Relaxed point defects in ZrTi4N (C2/c)

Each is one defect in a periodic cell, named by the atoms that it adds and removes. Nearby atoms may have rearranged, and its site needn't be the most stable one. Unless it was free, the lattice is the bulk crystal's, which may come from another functional.

One interstitial H atom (HN6Ti24Zr6), relaxed in r2SCAN with the lattice free:
37
Lattice="8.2231 2.6237 -5.4699 6.7054 7.8635 0.0189 18.5889 13.1117 5.5421" pbc="T T T"
Ti 13.449 8.319 -5.131
Zr 7.832 3.134 -4.099
Ti 18.311 12.719 -3.587
Ti 8.951 5.683 -3.042
Ti 15.63 8.311 -3.019
N 10.817 6.543 -2.718
Ti 12.683 7.403 -2.388
Ti 10.035 8.233 -1.825
Ti 16.718 10.856 -1.814
Zr 13.784 9.947 -1.331
Zr 20.516 12.604 -1.334
Ti 4.136 2.99 -0.88
Ti 17.549 13.478 -0.841
Ti 24.24 16.097 -0.829
H 26.731 18.616 -0.833
Ti 8.183 4.774 -0.307
Ti 21.592 15.27 -0.26
N 10.072 9.154 0.035
N 16.747 11.786 0.04
N 23.461 14.413 0.065
Ti 11.933 8.314 0.363
Ti 25.307 18.824 0.403
Ti 9.261 7.468 0.909
Ti 15.972 10.097 0.938
Ti 29.385 20.589 0.972
Zr 13.034 11.017 1.405
Zr 19.716 13.639 1.426
Ti 16.771 12.712 1.895
Ti 23.488 15.343 1.916
Ti 20.856 16.188 2.456
N 15.98 14.4 2.78
N 22.71 17.037 2.813
Ti 17.829 15.227 3.097
Ti 24.576 17.878 3.135
Ti 15.21 10.859 3.682
Zr 25.674 20.42 4.18
Ti 20.105 15.234 5.241

One interstitial C atom (CN12Ti48Zr12), relaxed in r2SCAN with the lattice free:
73
Lattice="5.1548 7.8267 5.5127 3.0408 0.0011 -11.005 -6.1154 15.6817 21.999" pbc="T T T"
Ti 3.002 2.167 -5.832
Ti 4.091 4.836 -4.607
Zr 7.808 8.37 -4.13
Ti 4.864 7.466 -3.655
Ti 2.259 3.037 -3.094
Ti 3.326 5.598 -1.857
Zr 0.391 4.684 -1.432
Ti 4.095 8.23 -0.903
Ti 1.413 7.302 -0.36
Ti 1.49 2.146 -0.338
N 3.331 6.536 -0.006
Ti 5.192 10.896 0.344
Ti 2.574 4.833 0.9
Ti 2.532 10.081 0.87
Zr 6.288 8.366 1.373
Zr -0.374 5.728 1.471
Ti 3.335 7.456 1.849
Ti 0.727 3.039 2.439
Ti 0.681 8.33 2.445
N 2.553 9.153 2.733
Ti 4.424 9.972 3.067
Ti 1.8 10.851 3.643
Ti 1.813 5.59 3.656
Zr -1.144 9.942 4.13
Zr -1.157 4.681 4.158
Ti 2.584 8.225 4.597
C 4.603 14.399 4.929
Ti -0.057 7.374 5.159
N 1.814 6.531 5.5
N 1.827 11.798 5.493
Ti 3.67 10.863 5.816
Ti 1.036 10.09 6.39
Zr -1.877 5.78 6.878
Zr -1.9 11.024 6.858
Ti 1.836 12.704 7.348
Ti -0.83 8.334 7.91
Ti -0.825 13.528 7.922
N 1.05 9.159 8.243
N 1.039 14.387 8.246
Ti 2.923 9.997 8.576
Ti 2.899 15.251 8.587
Ti 0.285 10.855 9.144
Zr -2.637 9.971 9.605
Ti 1.074 13.463 10.097
Ti -1.593 12.604 10.655
N 0.294 11.773 10.996
N 0.285 16.991 10.999
Ti 2.148 16.129 11.32
Ti -0.528 15.308 11.872
Zr -3.43 10.993 12.369
Ti 0.306 12.694 12.824
Ti 0.321 17.92 12.844
Ti -2.362 13.532 13.401
N -0.505 14.38 13.728
N -0.483 19.592 13.746
Ti 1.358 15.203 14.056
Ti 1.389 20.438 14.08
Ti -1.318 16.069 14.637
Ti -0.355 13.515 15.614
Ti -0.447 18.652 15.59
Ti -3.074 12.648 16.163
N -1.256 16.984 16.493
Ti 0.588 16.074 16.82
Ti 0.612 21.36 16.83
Ti -2.062 15.306 17.405
Ti -1.207 17.909 18.342
N -1.998 19.594 19.244
Ti -0.135 20.452 19.572
Ti -2.79 16.068 20.152
Zr 0.917 22.979 20.607
Ti -1.975 18.673 21.092
Ti -0.913 21.367 22.329
Zr -0.588 22.985 26.126

One interstitial B atom (BN12Ti48Zr12), relaxed in r2SCAN with the lattice free:
73
Lattice="5.1388 -7.7905 5.5312 3.0461 0.0181 -11.0288 -5.9954 15.6104 22.0588" pbc="T T T"
Ti 4.052 -0.35 -4.617
Zr 7.781 -7.249 -4.145
Ti 4.884 -2.964 -3.669
Ti 2.237 3.094 -3.118
N 4.092 -1.289 -2.769
Ti 5.963 -5.604 -2.413
Ti 3.267 0.39 -1.909
Zr 0.412 4.664 -1.384
Ti 4.119 -2.212 -0.914
Ti 1.454 2.145 -0.339
N 3.336 -3.886 0.015
N 3.32 1.313 -0.039
Ti 5.219 -4.691 0.355
Ti 2.555 -0.389 0.896
Zr 6.247 -7.261 1.38
Ti 3.368 -2.975 1.871
Ti 3.458 2.171 1.854
Ti 0.754 3.046 2.419
N 2.518 -1.31 2.757
N 2.62 3.886 2.753
Ti 4.416 -5.672 3.104
Ti 4.339 -0.487 3.252
Ti 1.744 0.385 3.673
Zr -1.101 4.703 4.153
Ti 2.559 -2.236 4.614
Ti 2.62 2.981 4.614
Ti -0.059 2.159 5.185
Ti 0.023 7.395 5.166
N 1.809 1.312 5.523
Ti 3.668 -4.757 5.835
Ti 3.672 0.467 5.876
Ti 1.037 4.875 6.412
Zr 4.775 -2.069 6.887
Ti 1.837 2.241 7.37
Ti -0.656 8.301 7.95
N 1.059 3.94 8.258
Ti 2.921 -0.447 8.564
Ti 0.29 5.619 9.177
Zr 4.065 2.113 9.615
Zr -2.584 9.901 9.752
Ti 1.066 2.994 10.092
Ti -1.526 7.335 10.71
Ti -1.481 12.588 10.72
N 0.343 6.509 11.033
Ti 2.142 0.479 11.168
Ti 2.206 5.665 11.359
Ti -0.448 4.821 11.936
Ti -0.39 10.052 11.941
Zr 3.291 3.104 12.377
Zr 3.188 -1.921 12.455
Ti 0.383 7.422 12.886
B 2.384 1.028 13.201
Ti -2.266 8.248 13.43
Ti -2.268 13.461 13.45
N -0.403 9.108 13.782
Ti 1.434 4.757 14.112
Ti -1.218 5.57 14.691
Ti -1.191 10.785 14.691
Zr -4.087 15.081 15.163
Ti -0.377 8.18 15.628
Ti -3.022 12.571 16.207
N -1.169 6.511 16.546
N -1.156 11.713 16.543
Ti 0.69 5.643 16.852
Ti -1.929 10.042 17.457
Zr 1.75 3.15 17.952
Ti -1.104 7.442 18.394
Ti -3.765 13.45 18.946
N -1.865 9.127 19.327
Ti -0.116 4.771 19.637
Ti -2.677 10.802 20.224
Ti -1.888 8.177 21.179
Zr -0.483 7.262 26.196

One interstitial S atom (N12STi48Zr12), relaxed in r2SCAN with the lattice free:
73
Lattice="5.1526 7.8033 5.5335 3.0517 -0.0069 -11.0472 -6.1986 15.6961 22.0777" pbc="T T T"
Zr 2.674 0.544 -9.683
Ti 2.982 2.137 -5.852
Ti 4.079 4.847 -4.624
Zr 1.18 0.514 -4.133
Ti 4.893 7.456 -3.691
Ti 2.251 3.033 -3.119
N 4.104 3.922 -2.772
Ti 3.325 5.583 -1.854
Zr 0.43 4.64 -1.49
Ti 4.191 8.199 -0.921
Ti 1.489 2.138 -0.37
Ti 1.639 7.438 -0.385
N 3.408 6.509 0.014
Ti 5.152 10.865 0.352
Ti 2.556 4.846 0.923
Ti 2.502 10.041 0.89
Zr -0.447 5.632 1.625
Ti 3.389 7.461 1.865
Ti 0.718 3.041 2.476
Ti 0.693 8.267 2.466
N 2.55 9.132 2.75
Ti 4.42 9.964 3.078
Ti 1.75 10.813 3.646
Ti 1.81 5.584 3.679
Zr -1.183 4.676 4.235
Ti 2.598 8.211 4.611
S 4.621 14.508 5.008
Ti -0.057 7.369 5.154
N 1.812 6.529 5.518
N 1.762 11.756 5.496
Ti 3.628 10.868 5.833
Ti 0.988 10.071 6.414
Zr -1.918 5.767 6.876
Zr -1.93 10.981 6.899
Ti 1.775 12.672 7.361
Ti -0.832 8.313 7.945
Ti -0.898 13.515 7.965
N 1.048 9.132 8.275
N 0.982 14.353 8.279
Ti 2.908 10.02 8.572
Ti 2.849 15.203 8.614
Ti 0.226 10.793 9.192
Zr 3.928 17.743 9.637
Ti 1.008 13.433 10.139
Ti -1.642 12.584 10.682
N 0.235 11.738 11.038
N 0.213 16.996 11.014
Ti 2.078 16.128 11.325
Ti -0.608 15.314 11.89
Zr -3.494 11.001 12.411
Ti 0.246 12.679 12.87
Ti 0.236 17.922 12.869
Ti -2.425 13.534 13.45
N -0.566 14.383 13.763
Ti 1.313 15.255 13.91
Ti 1.323 20.413 14.126
Ti -1.361 16.081 14.687
Zr 2.396 17.754 15.157
Ti -0.516 13.472 15.647
Ti -0.53 18.67 15.649
Ti -3.155 12.625 16.216
N -1.375 17.007 16.552
Ti 0.536 21.361 16.897
Ti 0.439 16.242 17.04
Ti -2.136 15.292 17.463
Ti -1.325 17.937 18.413
Ti -0.215 20.456 19.63
Ti -2.868 16.051 20.218
Zr 0.866 22.961 20.682
Ti -2.062 18.685 21.157
Ti -0.977 21.312 22.41
N -3.61 19.602 24.84
Zr -0.672 22.977 26.227

One interstitial O atom (N12OTi48Zr12), relaxed in r2SCAN with the lattice free:
73
Lattice="5.1494 7.8292 5.5141 3.031 0.0022 -11.0034 -6.0819 15.6735 21.9981" pbc="T T T"
Zr 2.683 0.54 -9.604
Ti 2.945 2.066 -5.85
Ti 4.069 4.848 -4.625
Zr 1.147 0.483 -4.057
Ti 4.899 7.454 -3.671
Ti 2.227 3.073 -3.06
N 4.091 3.915 -2.762
Ti 3.328 5.611 -1.864
Zr 0.39 4.697 -1.373
Ti 4.228 8.242 -0.871
O 6.127 9.166 -0.568
Ti 1.471 2.138 -0.337
Ti 1.494 7.415 -0.33
N 3.348 6.55 -0.02
Ti 5.179 10.849 0.29
Ti 2.564 4.85 0.889
Ti 2.546 10.053 0.889
Zr -0.358 5.784 1.357
Ti 3.381 7.455 1.844
Ti 0.692 3.1 2.43
Ti 0.726 8.294 2.419
N 2.576 3.92 2.742
N 2.593 9.145 2.745
Ti 4.458 10.007 3.066
Ti 1.82 5.619 3.641
Ti 1.804 10.826 3.647
Zr -1.098 4.74 4.109
Zr -1.14 9.918 4.11
Ti 2.619 8.224 4.598
Ti -0.044 7.376 5.166
N 1.833 6.536 5.496
N 1.829 11.755 5.5
Ti 3.684 10.885 5.827
Ti 1.031 10.072 6.39
Zr -1.886 5.745 6.868
Zr -1.904 10.973 6.856
Ti 1.867 12.679 7.353
Ti -0.792 8.286 7.921
Ti -0.8 13.48 7.938
N 1.06 9.133 8.247
N 1.06 14.356 8.246
Ti 2.911 9.966 8.572
Ti 2.926 15.217 8.574
Ti 0.241 10.824 9.141
Ti 1.096 13.423 10.097
Ti -1.554 12.593 10.671
N 0.312 11.745 10.997
N 0.292 16.973 10.997
Ti 2.161 16.121 11.328
Ti -0.473 15.275 11.893
Zr -3.412 10.972 12.362
Ti 0.299 17.901 12.849
Ti 0.344 12.665 12.851
Ti -2.311 13.489 13.413
N -0.448 14.352 13.746
Ti 1.416 15.208 14.071
Ti 1.401 20.434 14.065
Ti -1.246 16.033 14.644
Zr -4.149 15.119 15.088
Zr 2.469 17.744 15.113
Ti -0.425 13.437 15.598
Ti -0.466 18.671 15.596
Ti -3.068 12.586 16.158
N -1.234 16.985 16.496
Ti 0.635 16.128 16.822
Ti 0.636 21.327 16.837
Ti -2 15.284 17.4
Ti -1.209 17.897 18.35
Ti -0.12 20.426 19.562
Ti -2.758 16.033 20.154
Zr -5.699 15.111 20.658
Ti -1.964 18.661 21.099
Ti -0.881 21.324 22.32

One interstitial F atom (FN12Ti48Zr12), relaxed in r2SCAN with the lattice free:
73
Lattice="5.1471 7.8334 5.5092 3.0365 0.0029 -11.0013 -6.1087 15.6949 21.9884" pbc="T T T"
Ti 2.964 2.156 -5.832
Ti 4.045 4.852 -4.611
Zr 7.782 8.373 -4.131
Ti 4.826 7.473 -3.655
Ti 2.201 3.065 -3.088
N 4.066 3.929 -2.759
Ti 3.278 5.604 -1.854
Zr 0.394 4.651 -1.417
Ti 4.082 8.243 -0.905
Ti 1.45 2.153 -0.353
Ti 1.466 7.359 -0.351
N 3.314 6.551 0.004
Ti 5.155 10.907 0.333
Ti 2.516 4.861 0.9
Ti 2.51 10.092 0.875
Zr 6.276 8.368 1.377
Zr -0.412 5.71 1.477
Ti 3.33 7.474 1.854
Ti 0.68 3.072 2.433
Ti 0.672 8.311 2.436
N 2.551 3.922 2.745
N 2.534 9.16 2.737
Ti 4.408 9.993 3.065
Ti 1.752 10.85 3.627
Ti 1.76 5.601 3.651
Ti 2.56 8.232 4.598
F 4.56 14.472 4.924
Ti -0.087 7.385 5.148
N 1.782 6.542 5.496
N 1.762 11.768 5.48
Ti 3.634 10.915 5.815
Ti 0.984 10.087 6.384
Ti 1.8 12.697 7.34
Ti -0.879 8.343 7.941
Ti -0.856 13.545 7.921
N 1.011 9.16 8.239
N 1.018 14.391 8.234
Ti 2.893 15.245 8.54
Ti 2.891 10 8.556
Ti 0.249 10.86 9.138
Zr 3.95 17.775 9.616
Zr 3.961 12.514 9.669
Ti 1.042 13.475 10.093
Ti -1.612 12.629 10.668
N 0.261 11.785 10.996
N 0.244 17.016 10.976
Ti 2.102 16.153 11.303
Ti -0.54 15.33 11.882
Zr 3.228 13.624 12.399
Zr 3.212 18.857 12.367
Ti 0.295 12.709 12.839
Ti 0.28 17.937 12.836
Ti -2.359 13.542 13.418
N -0.494 14.396 13.756
Ti 1.373 15.296 13.965
Ti 1.347 20.472 14.06
Ti -1.326 16.085 14.622
Zr 2.459 17.836 15.113
Ti -0.48 13.445 15.618
Ti -0.495 18.7 15.588
Ti -3.134 12.644 16.161
N -1.287 17.017 16.479
Ti 0.541 16.187 16.827
Ti 0.579 21.385 16.816
Ti -2.054 15.301 17.371
Zr 1.678 18.833 17.874
Ti -1.257 17.937 18.342
Ti -0.17 20.469 19.558
Ti -2.81 16.075 20.129
Zr 0.89 23 20.6
Ti -2.018 18.704 21.084
Ti -0.943 21.379 22.31
Zr -0.609 23.002 26.114

One interstitial He atom (HeN12Ti48Zr12), relaxed in r2SCAN with the lattice free:
73
Lattice="5.1741 -7.8528 5.5117 3.0421 0.0001 -10.9928 -6.0843 15.7055 21.9856" pbc="T T T"
Zr 2.717 0.543 -9.674
He 1.938 1.409 -6.883
N 4.903 -3.915 -5.504
Zr 1.154 0.543 -4.086
Ti 4.926 -2.993 -3.652
Ti 2.281 3.067 -3.08
N 4.136 -1.304 -2.761
Ti 5.926 -5.621 -2.478
Ti 3.356 0.386 -1.859
Zr 0.414 4.699 -1.383
Ti 4.16 -2.232 -0.901
Ti 1.51 2.16 -0.338
N 3.366 -3.922 -0.006
N 3.381 1.308 -0.006
Ti 5.237 -4.712 0.364
Ti 2.602 -0.38 0.89
Zr -0.327 5.782 1.375
Ti 3.399 2.236 1.848
Ti 3.397 -2.991 1.851
Ti 0.764 3.143 2.381
N 2.619 -1.302 2.747
Ti 4.491 -5.693 3.084
Ti 4.487 -0.448 3.077
Ti 1.855 0.389 3.647
Zr -1.107 4.737 4.113
Zr -1.107 9.938 4.114
Ti 2.642 -2.229 4.6
Ti 2.675 3.015 4.607
Ti 0.073 2.232 5.225
Ti -0.005 7.387 5.16
N 1.893 1.323 5.511
Ti 3.72 -4.787 5.827
Ti 3.737 0.458 5.831
Ti 1.071 -0.366 6.388
Ti 1.075 4.861 6.399
Zr -1.887 5.782 6.852
Zr -1.886 11.011 6.856
Ti 1.902 2.25 7.371
Ti -0.778 8.309 7.908
N 1.098 3.937 8.25
Ti 2.965 -0.465 8.579
Ti 0.317 5.624 9.139
Zr -2.629 9.926 9.61
Ti 1.119 3.003 10.099
Ti -1.527 7.405 10.662
Ti -1.537 12.635 10.665
N 0.341 6.551 10.992
Ti 2.212 0.465 11.312
Ti 2.208 5.69 11.315
Ti -0.437 4.862 11.888
Ti -0.44 10.089 11.892
Zr -3.372 11.012 12.365
Ti 0.358 7.473 12.849
Ti -2.295 8.317 13.42
Ti -2.29 13.543 13.417
N -0.407 3.931 13.745
N -0.421 9.161 13.745
Ti 1.455 4.782 14.067
Ti -1.2 5.621 14.64
Ti -1.202 10.856 14.633
Zr -4.15 15.062 15.107
Ti -0.396 8.239 15.598
Ti -3.055 12.615 16.146
N -1.176 6.549 16.5
Ti 0.694 5.705 16.826
Ti -1.985 10.103 17.361
Ti -1.153 7.487 18.344
Ti -3.819 13.558 18.899
N -1.977 9.175 19.221
Ti -0.07 4.762 19.579
Ti -2.759 10.868 20.125
Zr -5.671 15.166 20.603
Ti -1.937 8.242 21.084

One interstitial Co atom (CoN12Ti48Zr12), relaxed in r2SCAN with the lattice free:
73
Lattice="5.1211 -7.85 5.5064 3.0749 0.0309 -10.9994 -6.039 15.7033 21.9854" pbc="T T T"
N 4.9 -3.902 -5.492
Zr 7.816 -7.376 -4.287
Zr 1.164 0.538 -4.103
Ti 4.952 -3.003 -3.643
Ti 2.3 3.123 -3.055
N 4.184 -1.321 -2.738
Ti 5.85 -5.719 -2.395
Ti 3.405 0.389 -1.877
Zr 0.484 4.702 -1.343
Ti 4.181 -2.273 -0.9
Ti 1.539 2.104 -0.417
N 3.4 1.314 -0.021
Ti 5.181 -4.775 0.341
Ti 2.627 -0.384 0.875
Zr -0.297 5.892 1.351
Ti 3.401 -2.996 1.842
Ti 3.447 2.264 1.824
Ti 0.903 3.41 2.058
N 2.598 -1.309 2.735
Ti 4.42 -5.676 3.115
Ti 4.484 -0.469 3.091
Co -0.061 1.736 3.182
Ti 1.864 0.385 3.68
Zr -0.968 4.563 4.041
Zr -1.036 9.967 4.096
Ti 2.633 -2.259 4.594
Ti 2.516 3.035 4.566
Ti -0.006 7.373 5.124
Ti -0.051 2.077 5.38
N 1.878 1.297 5.548
Ti 3.759 0.527 5.822
Ti 3.666 -4.803 5.873
Ti 1.099 -0.422 6.423
Ti 1.105 4.874 6.366
Ti 1.914 2.246 7.393
Ti -0.775 8.295 7.879
N 1.104 3.95 8.235
Ti 2.97 -0.487 8.611
Ti 0.343 5.649 9.115
Ti 1.114 2.997 10.086
Ti -1.494 7.447 10.651
Ti -1.479 12.68 10.672
N 0.387 6.602 10.969
Ti 2.213 0.495 11.321
Ti 2.258 5.754 11.314
Ti -0.343 4.933 11.852
Ti -0.437 10.136 11.898
Zr 3.239 -2.104 12.318
Zr 3.249 3.193 12.321
Ti 0.394 7.536 12.834
Ti -2.274 8.367 13.386
Ti -2.217 13.5 13.42
N -0.361 3.958 13.717
N -0.406 9.205 13.741
Ti 1.48 4.763 14.081
Ti -1.187 5.662 14.596
Ti -1.189 10.89 14.644
Zr 2.506 2.084 15.088
Ti -0.421 8.252 15.577
Ti -2.996 12.653 16.157
N -1.196 6.545 16.467
Ti 0.678 5.719 16.795
Ti -1.988 10.117 17.354
Zr 1.724 3.186 17.821
Ti -1.206 7.475 18.315
Ti -3.727 13.52 18.894
N -2.032 9.158 19.191
Ti -0.093 4.752 19.58
Ti -2.79 10.84 20.127
Zr 0.994 7.335 20.598
Zr -5.628 15.132 20.552
Ti -1.93 8.234 21.063
N -2.707 11.769 21.972

One interstitial Ni atom (N12NiTi48Zr12), relaxed in r2SCAN with the lattice free:
73
Lattice="5.129 7.8554 5.5019 3.0841 -0.0269 -11.0003 -6.263 15.8199 22.0128" pbc="T T T"
Zr 2.814 0.616 -9.665
N 5.636 3.907 -8.198
Ti 3.004 2.095 -5.764
Ti 4.111 4.85 -4.612
Zr 1.198 0.536 -4.05
Ti 4.894 7.519 -3.636
Ti 2.239 3.149 -3.133
N 4.104 3.936 -2.754
Ti 3.344 5.644 -1.849
Zr 0.395 4.794 -1.473
Ti 4.123 8.242 -0.885
Ti 1.589 1.77 -0.717
Ti 1.457 7.438 -0.296
N 3.33 6.563 0.021
Ti 5.125 10.903 0.388
Ni 0.588 3.342 0.498
Ti 2.539 4.877 0.915
Ti 2.478 10.079 0.929
Ti 3.347 7.5 1.872
Ti 0.675 8.299 2.436
Ti 0.642 3.128 2.719
N 2.529 9.165 2.78
Ti 4.346 10.097 3.149
Ti 1.651 10.838 3.638
Ti 1.796 5.658 3.684
Ti 2.584 8.271 4.628
Ti -0.067 7.45 5.185
N 1.805 6.587 5.529
N 1.613 11.803 5.468
Ti 3.417 10.958 5.876
Ti 0.848 10.123 6.419
Zr 4.655 13.622 6.877
Ti 1.733 12.725 7.344
Ti -0.898 13.542 7.934
Ti -0.892 8.309 7.965
N 0.957 9.201 8.26
N 0.987 14.386 8.254
Ti 2.81 10.053 8.602
Ti 2.86 15.228 8.604
Ti 0.272 16.064 9.127
Ti 0.148 10.86 9.188
Zr 3.831 17.802 9.601
Zr 3.912 12.58 9.684
Ti 0.981 13.455 10.119
Ti -1.69 12.611 10.669
N 0.181 11.789 11.027
N 0.221 17.037 10.994
Ti 2.074 16.245 11.364
Ti -0.58 15.325 11.883
Zr 3.147 13.693 12.346
Zr -3.536 11.058 12.383
Zr 3.089 18.918 12.374
Ti 0.011 17.988 12.839
Ti 0.182 12.724 12.868
Ti -2.485 13.655 13.408
N -0.595 14.434 13.756
Ti 1.271 15.276 14.08
Ti 1.255 20.496 14.095
Ti -1.373 16.139 14.657
Zr 2.321 17.808 15.114
Ti -0.603 13.498 15.601
Ti -0.568 18.772 15.68
Ti -3.274 12.731 16.165
N -1.373 17.068 16.53
Ti 0.507 16.238 16.869
Ti 0.485 21.511 16.887
Ti -2.135 15.366 17.4
Ti -1.376 18.031 18.38
Ti -0.272 20.538 19.603
Zr -5.85 15.131 20.649
Zr 0.763 23.136 20.612
Ti -2.143 18.805 21.115
Ti -1.067 21.527 22.377
